Relaxed structures: R-3m Ti8C5(01-12) on Fm-3m MgO(100)

2 cells of Ti8C5(01-12) on 9 of MgO(100), with [20-2-1] along [011]; the film is strained by +3.3% and +2.6% in the plane and −2.5% along its normal. The learned potential PET-MAD placed the film on the substrate, for up to three pairs of terminations. DFT then relaxed up to 6 Å on each side of the interface, with the rest of the substrate held and the rest of the film rigid, and the same atoms of each slab alone.

The interface (30 C, 81 Mg, 81 O and 48 Ti atoms), relaxed in r2SCAN+rVV10:
240
Lattice="8.8772 0 0 0 8.8772 0 0 0 43.2" pbc="T T F"
Mg 2.956 0 6.641
Mg 5.915 0 6.641
Mg 8.875 0 6.641
O 1.477 1.479 6.625
O 4.436 1.479 6.625
O 7.396 1.479 6.625
Mg 2.956 2.959 6.641
Mg 5.915 2.959 6.641
Mg 8.875 2.959 6.641
O 1.477 4.438 6.625
O 4.436 4.438 6.625
O 7.396 4.438 6.625
Mg 2.956 5.918 6.641
Mg 5.915 5.918 6.641
Mg 8.875 5.918 6.641
O 1.477 7.397 6.625
O 4.436 7.397 6.625
O 7.396 7.397 6.625
O 2.956 -0.001 8.748
O 5.915 -0.001 8.748
O 8.874 -0.001 8.748
Mg 1.477 1.479 8.729
Mg 4.436 1.479 8.729
Mg 7.395 1.479 8.729
O 2.956 2.958 8.748
O 5.915 2.958 8.748
O 8.874 2.958 8.748
Mg 1.477 4.439 8.729
Mg 4.436 4.439 8.729
Mg 7.395 4.439 8.729
O 2.956 5.918 8.748
O 5.915 5.918 8.748
O 8.874 5.918 8.748
Mg 1.477 7.397 8.729
Mg 4.436 7.397 8.729
Mg 7.395 7.397 8.729
Mg 2.957 0 10.823
Mg 5.916 0 10.823
Mg 8.875 0 10.823
O 1.478 1.479 10.841
O 4.437 1.479 10.841
O 7.396 1.479 10.841
Mg 2.957 2.959 10.823
Mg 5.916 2.959 10.823
Mg 8.875 2.959 10.823
O 1.478 4.438 10.841
O 4.437 4.438 10.841
O 7.396 4.438 10.841
Mg 2.957 5.918 10.823
Mg 5.916 5.918 10.823
Mg 8.875 5.918 10.823
O 1.478 7.397 10.841
O 4.437 7.397 10.841
O 7.396 7.397 10.841
O 0 0 12.924
O 2.959 0 12.924
O 5.918 0 12.924
Mg 1.48 1.48 12.924
Mg 4.439 1.48 12.924
Mg 7.398 1.48 12.924
O 0 2.959 12.924
O 2.959 2.959 12.924
O 5.918 2.959 12.924
Mg 1.48 4.439 12.924
Mg 4.439 4.439 12.924
Mg 7.398 4.439 12.924
O 0 5.918 12.924
O 2.959 5.918 12.924
O 5.918 5.918 12.924
Mg 1.48 7.398 12.924
Mg 4.439 7.398 12.924
Mg 7.398 7.398 12.924
Mg 0 0 15.016
Mg 2.959 0 15.016
Mg 5.918 0 15.016
O 1.48 1.48 15.016
O 4.439 1.48 15.016
O 7.398 1.48 15.016
Mg 0 2.959 15.016
Mg 2.959 2.959 15.016
Mg 5.918 2.959 15.016
O 1.48 4.439 15.016
O 4.439 4.439 15.016
O 7.398 4.439 15.016
Mg 0 5.918 15.016
Mg 2.959 5.918 15.016
Mg 5.918 5.918 15.016
O 1.48 7.398 15.016
O 4.439 7.398 15.016
O 7.398 7.398 15.016
O 0 0 17.108
O 2.959 0 17.108
O 5.918 0 17.108
Mg 1.48 1.48 17.108
Mg 4.439 1.48 17.108
Mg 7.398 1.48 17.108
O 0 2.959 17.108
O 2.959 2.959 17.108
O 5.918 2.959 17.108
Mg 1.48 4.439 17.108
Mg 4.439 4.439 17.108
Mg 7.398 4.439 17.108
O 0 5.918 17.108
O 2.959 5.918 17.108
O 5.918 5.918 17.108
Mg 1.48 7.398 17.108
Mg 4.439 7.398 17.108
Mg 7.398 7.398 17.108
Mg 0.001 0.004 19.214
Mg 2.963 0.005 19.219
Mg 5.911 0.003 19.215
O 1.482 1.481 19.214
O 4.441 1.482 19.221
O 7.392 1.48 19.206
Mg 0.002 2.954 19.209
Mg 2.962 2.952 19.215
Mg 5.913 2.953 19.209
O 1.484 4.433 19.209
O 4.439 4.433 19.205
O 7.391 4.432 19.206
Mg 0.001 5.92 19.203
Mg 2.962 5.92 19.214
Mg 5.913 5.921 19.208
O 1.483 7.402 19.21
O 4.439 7.401 19.214
O 7.391 7.403 19.209
O 2.959 0.001 21.313
O 5.933 0.019 21.339
O 8.857 0.029 21.331
Mg 1.501 1.471 21.331
Mg 7.383 1.48 21.284
O 8.863 2.924 21.307
O 2.977 2.975 21.338
O 5.914 2.955 21.349
Mg 1.472 4.443 21.303
Mg 4.438 4.426 21.28
Mg 7.407 4.448 21.293
O 0.004 5.923 21.251
O 2.987 5.899 21.33
O 5.883 5.904 21.306
Mg 1.48 7.399 21.312
Mg 4.429 7.42 21.331
Mg 7.401 7.391 21.303
Mg 4.429 1.471 21.38
O 1.441 4.446 23.344
O 7.424 4.466 23.305
O 7.403 7.359 23.346
O 1.497 1.484 23.425
Mg 0.017 2.961 23.377
Mg 0.003 5.921 23.385
Mg 2.933 5.931 23.424
Mg 5.919 5.936 23.375
O 1.455 7.374 23.352
O 4.441 7.417 23.424
Mg 0.012 8.852 23.425
O 4.44 1.482 23.488
Mg 2.912 2.986 23.472
Mg 5.963 3.006 23.464
Mg 2.919 8.839 23.532
Mg 5.944 8.831 23.473
O 7.363 1.507 23.685
O 4.464 4.407 23.684
Ti 7.148 1.639 25.845
Ti 4.592 4.195 25.848
C 6.722 3.768 26.066
C 2.482 3.946 26.074
C 2.438 8.362 26.09
C 6.899 8.405 26.074
C 0.245 1.699 26.177
Ti 2.284 1.682 26.183
C 4.652 6.169 26.178
Ti 4.635 8.209 26.183
Ti 0.291 3.877 26.264
Ti 6.83 6.218 26.264
Ti 2.501 6.206 26.507
Ti 0.281 8.426 26.509
Ti 2.412 3.842 28.25
Ti 6.944 3.993 28.208
Ti 6.795 8.337 28.25
C 2.484 1.739 28.254
Ti 4.614 1.662 28.256
Ti 0.331 1.811 28.304
C 0.226 3.919 28.266
Ti 0.129 6.054 28.271
C 6.871 6.151 28.266
Ti 4.764 6.256 28.304
C 4.691 8.409 28.255
Ti 2.573 8.498 28.269
C 2.476 3.959 30.343
C 6.91 3.958 30.336
Ti 2.374 6.179 30.334
Ti 0.254 8.3 30.334
C 6.91 8.402 30.343
C 4.696 1.744 30.354
Ti 6.816 1.748 30.366
Ti 2.574 1.754 30.35
Ti 4.699 3.863 30.366
Ti 0.248 4.054 30.354
C 0.253 6.178 30.367
Ti 7.006 6.173 30.354
C 2.485 8.41 30.351
Ti 4.706 8.5 30.35
Ti 0.192 1.678 32.448
C 6.936 1.763 32.445
Ti 6.835 3.883 32.447
C 4.715 3.981 32.444
Ti 4.631 6.116 32.448
C 2.497 6.202 32.445
Ti 2.396 8.322 32.447
C 0.276 8.42 32.444
Ti 4.803 1.851 32.456
Ti 2.595 4.084 32.451
Ti 0.364 6.289 32.456
Ti 7.034 8.523 32.451
C 0.297 1.781 34.534
Ti 2.424 1.777 34.485
Ti 7.04 1.775 34.532
Ti 0.292 3.907 34.487
C 2.493 3.979 34.543
C 6.965 4.01 34.545
Ti 4.725 4.089 34.533
Ti 2.602 6.213 34.532
C 4.736 6.22 34.534
Ti 6.862 6.216 34.485
Ti 4.73 8.346 34.487
C 2.527 8.449 34.545
C 6.931 8.418 34.543
Ti 0.286 8.527 34.533
Ti 4.617 1.664 36.437
Ti 0.178 6.102 36.437
Ti 2.42 3.904 36.522
Ti 7.051 4.096 36.523
Ti 6.859 8.343 36.522
Ti 2.612 8.535 36.523
Ti 0.405 1.889 36.579
Ti 4.844 6.327 36.579
C 2.523 1.783 36.703
C 0.3 4.007 36.703
C 6.962 6.221 36.703
C 4.738 8.445 36.703

The strained slab of R-3m Ti8C5(01-12) alone (30 C and 48 Ti atoms), relaxed in r2SCAN+rVV10:
78
Lattice="8.8772 0 0 0 8.8772 0 0 0 24" pbc="T T F"
C 0.176 1.657 6.745
C 6.799 3.84 6.697
C 2.429 3.909 6.69
C 4.615 6.096 6.745
C 2.36 8.279 6.697
C 6.868 8.348 6.69
Ti 2.292 1.668 6.817
Ti 0.188 3.772 6.817
Ti 6.731 6.107 6.817
Ti 4.626 8.211 6.817
Ti 6.969 1.66 6.865
Ti 4.617 4.011 6.865
Ti 2.53 6.099 6.865
Ti 0.179 8.449 6.864
Ti 2.322 3.803 8.846
Ti 6.931 3.973 8.842
Ti 6.761 8.242 8.846
Ti 2.493 8.412 8.842
Ti 4.531 1.573 8.855
C 2.408 1.669 8.856
Ti 0.275 1.755 8.897
C 0.189 3.888 8.856
Ti 0.093 6.012 8.855
C 6.846 6.108 8.856
Ti 4.713 6.194 8.897
C 4.627 8.327 8.855
Ti 2.521 1.689 10.948
C 2.423 3.904 10.94
C 6.868 3.91 10.944
Ti 0.208 4.002 10.948
Ti 6.96 6.128 10.948
C 2.43 8.349 10.944
C 6.862 8.342 10.94
Ti 4.647 8.44 10.948
C 4.646 1.689 10.954
Ti 6.767 1.692 10.952
Ti 4.651 3.809 10.952
C 0.208 6.127 10.954
Ti 2.328 6.131 10.952
Ti 0.212 8.247 10.952
Ti 0.141 1.621 13.043
C 6.885 1.706 13.04
Ti 6.784 3.826 13.042
C 4.664 3.925 13.039
Ti 2.545 4.027 13.046
C 2.446 6.145 13.04
Ti 4.58 6.06 13.043
Ti 2.345 8.265 13.042
C 0.225 8.363 13.039
Ti 6.983 8.466 13.046
Ti 4.752 1.794 13.051
Ti 0.313 6.232 13.051
C 0.246 1.724 15.129
Ti 2.373 1.72 15.08
Ti 6.989 1.718 15.127
Ti 0.241 3.851 15.082
C 2.442 3.922 15.138
Ti 4.674 4.032 15.128
C 6.914 3.953 15.14
Ti 2.551 6.157 15.127
C 4.685 6.163 15.129
Ti 6.811 6.159 15.08
Ti 4.679 8.289 15.082
C 2.476 8.392 15.14
C 6.881 8.361 15.138
Ti 0.236 8.47 15.128
Ti 4.566 1.607 17.032
Ti 0.128 6.046 17.032
Ti 2.369 3.847 17.117
Ti 7 4.039 17.118
Ti 6.808 8.286 17.117
Ti 2.561 8.478 17.118
Ti 0.354 1.832 17.174
Ti 4.793 6.271 17.174
C 2.472 1.726 17.297
C 0.249 3.95 17.298
C 6.911 6.165 17.297
C 4.687 8.389 17.298

The interface (30 C, 81 Mg, 81 O and 48 Ti atoms), relaxed in r2SCAN+rVV10:
240
Lattice="8.8772 0 0 0 8.8772 0 0 0 43.2" pbc="T T F"
Mg 2.956 0 6.618
Mg 5.915 0 6.618
Mg 8.875 0 6.618
O 1.477 1.479 6.602
O 4.436 1.479 6.602
O 7.396 1.479 6.602
Mg 2.956 2.959 6.618
Mg 5.915 2.959 6.618
Mg 8.875 2.959 6.618
O 1.477 4.438 6.602
O 4.436 4.438 6.602
O 7.396 4.438 6.602
Mg 2.956 5.918 6.618
Mg 5.915 5.918 6.618
Mg 8.875 5.918 6.618
O 1.477 7.397 6.602
O 4.436 7.397 6.602
O 7.396 7.397 6.602
O 2.956 -0.001 8.725
O 5.915 -0.001 8.725
O 8.874 -0.001 8.725
Mg 1.477 1.479 8.707
Mg 4.436 1.479 8.707
Mg 7.395 1.479 8.707
O 2.956 2.958 8.725
O 5.915 2.958 8.725
O 8.874 2.958 8.725
Mg 1.477 4.439 8.707
Mg 4.436 4.439 8.707
Mg 7.395 4.439 8.707
O 2.956 5.918 8.725
O 5.915 5.918 8.725
O 8.874 5.918 8.725
Mg 1.477 7.397 8.707
Mg 4.436 7.397 8.707
Mg 7.395 7.397 8.707
Mg 2.957 0 10.801
Mg 5.916 0 10.801
Mg 8.875 0 10.801
O 1.478 1.479 10.819
O 4.437 1.479 10.819
O 7.396 1.479 10.819
Mg 2.957 2.959 10.801
Mg 5.916 2.959 10.801
Mg 8.875 2.959 10.801
O 1.478 4.438 10.819
O 4.437 4.438 10.819
O 7.396 4.438 10.819
Mg 2.957 5.918 10.801
Mg 5.916 5.918 10.801
Mg 8.875 5.918 10.801
O 1.478 7.397 10.819
O 4.437 7.397 10.819
O 7.396 7.397 10.819
O 0 0 12.901
O 2.959 0 12.901
O 5.918 0 12.901
Mg 1.48 1.48 12.901
Mg 4.439 1.48 12.901
Mg 7.398 1.48 12.901
O 0 2.959 12.901
O 2.959 2.959 12.901
O 5.918 2.959 12.901
Mg 1.48 4.439 12.901
Mg 4.439 4.439 12.901
Mg 7.398 4.439 12.901
O 0 5.918 12.901
O 2.959 5.918 12.901
O 5.918 5.918 12.901
Mg 1.48 7.398 12.901
Mg 4.439 7.398 12.901
Mg 7.398 7.398 12.901
Mg 0 0 14.994
Mg 2.959 0 14.994
Mg 5.918 0 14.994
O 1.48 1.48 14.994
O 4.439 1.48 14.994
O 7.398 1.48 14.994
Mg 0 2.959 14.994
Mg 2.959 2.959 14.994
Mg 5.918 2.959 14.994
O 1.48 4.439 14.994
O 4.439 4.439 14.994
O 7.398 4.439 14.994
Mg 0 5.918 14.994
Mg 2.959 5.918 14.994
Mg 5.918 5.918 14.994
O 1.48 7.398 14.994
O 4.439 7.398 14.994
O 7.398 7.398 14.994
O 0 0 17.086
O 2.959 0 17.086
O 5.918 0 17.086
Mg 1.48 1.48 17.086
Mg 4.439 1.48 17.086
Mg 7.398 1.48 17.086
O 0 2.959 17.086
O 2.959 2.959 17.086
O 5.918 2.959 17.086
Mg 1.48 4.439 17.086
Mg 4.439 4.439 17.086
Mg 7.398 4.439 17.086
O 0 5.918 17.086
O 2.959 5.918 17.086
O 5.918 5.918 17.086
Mg 1.48 7.398 17.086
Mg 4.439 7.398 17.086
Mg 7.398 7.398 17.086
Mg 0.006 0.001 19.192
O 1.488 1.481 19.191
O 4.443 1.483 19.166
O 7.398 1.482 19.189
Mg 0.006 2.962 19.192
Mg 2.956 2.966 19.182
Mg 5.927 2.968 19.181
O 1.486 4.438 19.189
O 4.442 4.438 19.189
O 7.398 4.439 19.189
Mg 0.003 5.92 19.194
Mg 2.962 5.923 19.192
Mg 5.921 5.923 19.192
O 1.486 7.403 19.188
O 4.441 7.406 19.191
O 7.399 7.403 19.189
Mg 2.958 8.875 19.183
Mg 5.925 8.873 19.182
Mg 4.453 1.49 21.188
O 2.996 0.037 21.315
O 5.893 0.026 21.309
Mg 1.469 1.479 21.312
Mg 7.423 1.478 21.297
O 2.988 2.931 21.312
O 5.902 2.944 21.304
O 0.014 2.977 21.278
Mg 1.497 4.445 21.301
Mg 7.399 4.436 21.292
Mg 4.438 4.464 21.299
O 2.953 5.928 21.274
O 5.939 5.93 21.281
O 8.875 5.917 21.293
Mg 1.489 7.402 21.299
Mg 4.438 7.386 21.314
Mg 7.404 7.414 21.299
O 0.013 8.868 21.276
O 7.432 1.483 23.31
O 4.442 4.471 23.321
Mg 5.957 0.007 23.405
O 1.49 1.484 23.414
Mg 0.007 2.971 23.402
Mg 2.967 2.992 23.402
Mg 5.953 2.994 23.415
O 1.49 4.426 23.408
O 7.399 4.437 23.436
Mg 0.003 5.921 23.352
Mg 5.934 5.925 23.397
O 1.496 7.408 23.369
O 4.445 7.407 23.407
O 7.387 7.408 23.416
Mg 2.953 8.869 23.385
Mg 2.931 5.926 23.501
Mg 0.013 8.846 23.485
O 4.471 1.497 23.867
Ti 4.709 1.687 25.913
C 6.775 1.549 26.184
C 4.592 3.739 26.189
C 2.36 5.993 26.191
C 0.157 8.196 26.192
Ti 0.047 1.44 26.332
Ti 4.476 5.875 26.336
Ti 6.739 3.697 26.36
Ti 2.427 3.897 26.366
Ti 2.251 8.087 26.381
Ti 6.941 8.265 26.351
Ti 0.289 6.121 26.506
Ti 2.285 1.548 28.35
C 6.799 3.757 28.347
C 6.816 8.228 28.347
Ti 6.906 1.546 28.367
C 0.152 1.558 28.39
Ti 0.168 3.666 28.384
C 2.394 3.775 28.354
Ti 4.591 3.865 28.373
Ti 2.471 5.999 28.407
C 4.6 5.987 28.392
Ti 6.708 6.004 28.382
Ti 4.591 8.12 28.35
C 2.374 8.209 28.372
Ti 0.161 8.307 28.404
Ti 4.54 1.499 30.479
C 2.405 1.578 30.465
Ti 0.264 1.657 30.462
Ti 2.303 3.688 30.467
C 0.183 3.796 30.469
Ti 6.936 3.892 30.465
Ti 0.097 5.934 30.466
C 6.838 6.016 30.468
Ti 4.7 6.099 30.463
Ti 6.732 8.138 30.465
C 4.623 8.242 30.464
Ti 2.505 8.339 30.465
Ti 2.512 1.589 32.561
C 4.641 1.601 32.559
Ti 6.771 1.603 32.566
Ti 4.642 3.727 32.566
C 2.415 3.811 32.575
C 6.864 3.817 32.569
Ti 0.204 3.918 32.562
C 0.202 6.04 32.559
Ti 2.332 6.042 32.566
Ti 6.95 6.028 32.561
Ti 0.203 8.165 32.566
C 6.854 8.25 32.575
C 2.426 8.256 32.569
Ti 4.643 8.356 32.562
Ti 0.131 1.528 34.593
Ti 4.743 1.702 34.649
Ti 6.788 3.744 34.644
C 4.655 3.833 34.65
Ti 2.519 3.916 34.649
Ti 4.57 5.966 34.593
Ti 0.305 6.14 34.649
Ti 2.35 8.183 34.644
C 0.217 8.271 34.65
Ti 6.958 8.354 34.649
C 6.877 1.61 34.651
C 2.438 6.049 34.651
Ti 2.325 1.618 36.607
Ti 0.225 3.719 36.607
Ti 6.764 6.056 36.607
Ti 4.664 8.158 36.607
C 0.233 1.625 36.739
Ti 7.002 1.618 36.689
Ti 4.664 3.956 36.688
Ti 2.564 6.056 36.689
C 4.671 6.063 36.739
Ti 0.225 8.395 36.688
C 2.423 3.811 36.813
C 6.907 3.862 36.811
C 6.861 8.25 36.813
C 2.468 8.3 36.811

The strained slab of R-3m Ti8C5(01-12) alone (30 C and 48 Ti atoms), relaxed in r2SCAN+rVV10:
78
Lattice="8.8772 0 0 0 8.8772 0 0 0 24" pbc="T T F"
C 6.949 1.663 6.69
C 4.755 3.857 6.69
C 2.51 6.102 6.69
C 0.317 8.295 6.69
Ti 0.199 1.545 6.811
Ti 4.884 1.792 6.845
Ti 6.875 3.783 6.846
Ti 2.631 3.977 6.845
Ti 4.638 5.984 6.811
Ti 0.446 6.23 6.845
Ti 2.437 8.222 6.846
Ti 7.069 8.416 6.845
Ti 2.433 1.667 8.845
Ti 0.321 3.78 8.845
C 2.549 3.895 8.84
C 6.971 3.879 8.841
Ti 6.872 6.105 8.845
Ti 4.76 8.218 8.845
C 2.533 8.317 8.841
C 6.988 8.334 8.84
C 0.319 1.665 8.87
Ti 7.069 1.667 8.878
Ti 4.759 3.976 8.878
Ti 2.63 6.105 8.878
C 4.758 6.104 8.87
Ti 0.321 8.415 8.878
C 2.564 1.688 10.948
Ti 0.424 1.77 10.946
Ti 2.458 3.804 10.949
C 0.344 3.911 10.948
Ti 7.101 4.008 10.946
C 7.002 6.127 10.948
Ti 4.862 6.209 10.946
Ti 6.897 8.242 10.949
Ti 2.663 8.446 10.946
C 4.782 8.35 10.948
Ti 4.698 1.607 10.955
Ti 0.259 6.046 10.955
Ti 2.671 1.698 13.043
C 4.8 1.71 13.04
Ti 6.929 1.712 13.048
Ti 4.8 3.836 13.048
Ti 0.363 4.027 13.043
C 0.361 6.149 13.04
Ti 7.109 6.137 13.043
Ti 2.491 6.151 13.048
Ti 0.362 8.274 13.048
Ti 4.801 8.465 13.043
C 2.574 3.92 13.057
C 7.023 3.926 13.051
C 2.584 8.365 13.051
C 7.013 8.359 13.057
Ti 0.29 1.636 15.074
C 7.035 1.719 15.133
Ti 4.902 1.811 15.131
C 4.814 3.942 15.131
Ti 6.947 3.853 15.126
Ti 2.678 4.025 15.131
Ti 4.729 6.075 15.074
Ti 0.463 6.249 15.131
C 2.597 6.158 15.133
Ti 2.509 8.292 15.126
C 0.375 8.38 15.131
Ti 7.116 8.463 15.131
Ti 2.484 1.727 17.089
Ti 0.384 3.828 17.089
Ti 6.923 6.165 17.089
Ti 4.822 8.267 17.089
C 0.391 1.734 17.221
Ti 7.161 1.727 17.171
Ti 4.822 4.065 17.169
Ti 2.723 6.165 17.171
C 4.83 6.172 17.221
Ti 0.384 8.504 17.169
C 2.581 3.92 17.295
C 7.066 3.971 17.293
C 2.627 8.409 17.293
C 7.02 8.359 17.295
